Relaxed surfaces of Ga2MoO6 (P42/mnm)

Miller indices refer to the conventional cell with roughly a = 4.6 Å, c = 9.0 Å. A slab's termination, or an adsorbate's site, needn't be the most stable one. Unless it was free, the lattice is the bulk crystal's, which may come from another functional.

A (001) slab with CO added as an adsorbate (1 C, 8 Ga, 4 Mo and 25 O atoms), relaxed in r2SCAN+rVV10 with the first 12 atoms held:
38
Lattice="4.5664 4.5664 0 -4.5664 4.5664 0 0 0 21.8979" pbc="T T F"
O 1.297 1.303 6.053
O -1.308 3.266 6.053
O 3.259 3.265 6.053
O 1.298 5.869 6.053
Ga -0.005 4.567 6.31
Ga 4.561 4.567 6.31
Mo 2.278 2.283 7.319
Mo 2.278 6.85 7.319
O 0.941 3.619 7.548
O -0.951 5.516 7.548
O 3.615 5.515 7.548
O 0.941 8.185 7.548
O 1.399 1.403 8.846
O -1.406 3.167 8.855
O 3.166 3.173 8.854
O 1.386 5.957 8.851
Ga -0.008 4.564 9.078
Ga 4.563 4.569 9.088
Ga 2.282 2.286 10.307
Ga 2.267 6.84 10.325
O -0.88 0.915 10.531
O -3.655 3.693 10.531
O 0.859 3.671 10.557
O -0.901 5.43 10.557
O 1.351 1.358 11.837
O 3.241 3.245 11.812
O 1.328 5.899 11.84
O -1.348 3.223 11.945
Mo 0.011 0.019 12.071
Mo -0.022 4.547 12.069
Ga 2.305 2.307 13.069
Ga 2.216 6.79 13.153
O -0.946 0.978 13.326
O -3.595 3.628 13.327
O 1.016 3.616 13.369
O -0.954 5.585 13.369
C 1.317 5.884 15.001
O 0.914 5.469 15.962

A (001) slab with H2O added as an adsorbate (8 Ga, 2 H, 4 Mo and 25 O atoms), relaxed in r2SCAN+rVV10 with the first 12 atoms held:
39
Lattice="4.5664 4.5664 0 -4.5664 4.5664 0 0 0 21.8979" pbc="T T F"
O 1.297 1.303 6.053
O -1.308 3.266 6.053
O 3.259 3.265 6.053
O 1.298 5.869 6.053
Ga -0.005 4.567 6.31
Ga 4.561 4.567 6.31
Mo 2.278 2.283 7.319
Mo 2.278 6.85 7.319
O 0.941 3.619 7.548
O -0.951 5.516 7.548
O 3.615 5.515 7.548
O 0.941 8.185 7.548
O -1.404 3.151 8.846
O 1.392 1.408 8.86
O 1.384 5.971 8.855
O -1.381 7.739 8.851
Ga -0.001 0.009 9.064
Ga -0.011 4.566 9.091
Ga 2.298 2.312 10.339
Ga 2.298 6.82 10.31
O 0.872 3.646 10.516
O -0.939 5.441 10.522
O -0.86 0.879 10.558
O -3.664 3.707 10.567
O -1.367 3.197 11.828
O 1.332 5.875 11.8
O 3.215 3.236 11.858
Mo -4.526 4.559 12.043
O -3.232 5.896 12.008
Mo -0.028 4.55 12.069
Ga 2.281 6.794 13.071
Ga 2.343 2.357 13.217
O 0.91 3.594 13.305
O -0.975 5.498 13.311
O 3.532 5.486 13.427
O 0.946 8.067 13.374
H 3.136 4.192 14.499
H -0.43 7.62 14.64
O 3.183 3.237 14.795

A (001) slab with H2O added as an adsorbate (8 Ga, 2 H, 4 Mo and 25 O atoms), relaxed in r2SCAN+rVV10 with the first 12 atoms held:
39
Lattice="4.5664 4.5664 0 -4.5664 4.5664 0 0 0 21.8979" pbc="T T F"
O 1.297 1.303 6.053
O -1.308 3.266 6.053
O 3.259 3.265 6.053
O 1.298 5.869 6.053
Ga -0.005 4.567 6.31
Ga 4.561 4.567 6.31
Mo 2.278 2.283 7.319
Mo 2.278 6.85 7.319
O 0.941 3.619 7.548
O -0.951 5.516 7.548
O 3.615 5.515 7.548
O 0.941 8.185 7.548
O -1.42 3.143 8.848
O -3.152 5.971 8.859
O 1.391 5.955 8.857
O -1.363 7.754 8.851
Ga 0.007 0.028 9.031
Ga -0.034 4.578 9.107
Ga 2.316 2.372 10.345
Ga 2.389 6.706 10.319
O -0.805 0.832 10.532
O 0.846 3.615 10.496
O -0.996 5.45 10.526
O -3.6 3.658 10.582
O 1.344 5.831 11.782
O -1.343 3.094 11.86
O 3.188 3.253 11.928
Mo -4.411 4.429 11.998
Mo -0.06 4.529 12.092
O 1.218 1.326 12.21
Ga 2.268 6.709 13.105
O 0.87 3.637 13.302
O -1.011 5.478 13.271
O 0.952 8.017 13.336
Ga 2.34 2.396 13.369
O 3.467 5.474 13.713
H 3.156 4.738 14.309
O 2.841 3.139 14.958
H -0.925 7.299 15.302

A (001) slab (8 Ga, 4 Mo and 24 O atoms), relaxed in r2SCAN+rVV10 with the first 12 atoms held:
36
Lattice="4.5664 4.5664 0 -4.5664 4.5664 0 0 0 21.8979" pbc="T T F"
O 1.297 1.303 6.053
O -1.308 3.266 6.053
O 3.259 3.265 6.053
O 1.298 5.869 6.053
Ga -0.005 4.567 6.31
Ga 4.561 4.567 6.31
Mo 2.278 2.283 7.319
Mo 2.278 6.85 7.319
O 0.941 3.619 7.548
O -0.951 5.516 7.548
O 3.615 5.515 7.548
O 0.941 8.185 7.548
O 1.392 1.397 8.851
O -1.402 3.171 8.851
O 3.164 3.171 8.851
O 1.392 5.964 8.851
Ga -0.005 4.567 9.088
Ga 4.561 4.566 9.088
Ga 2.278 2.284 10.31
Ga 2.279 6.851 10.31
O 0.882 3.681 10.548
O -0.891 5.454 10.549
O 3.675 5.454 10.548
O 0.882 8.247 10.549
O 1.33 1.336 11.849
O -1.339 3.233 11.849
O 3.227 3.233 11.849
O 1.33 5.903 11.848
Mo -0.005 4.568 12.083
Mo 4.562 4.568 12.083
Ga 2.279 2.284 13.086
Ga 2.279 6.851 13.086
O 0.978 3.586 13.347
O -0.987 5.549 13.347
O 3.58 5.549 13.347
O 0.978 8.153 13.347
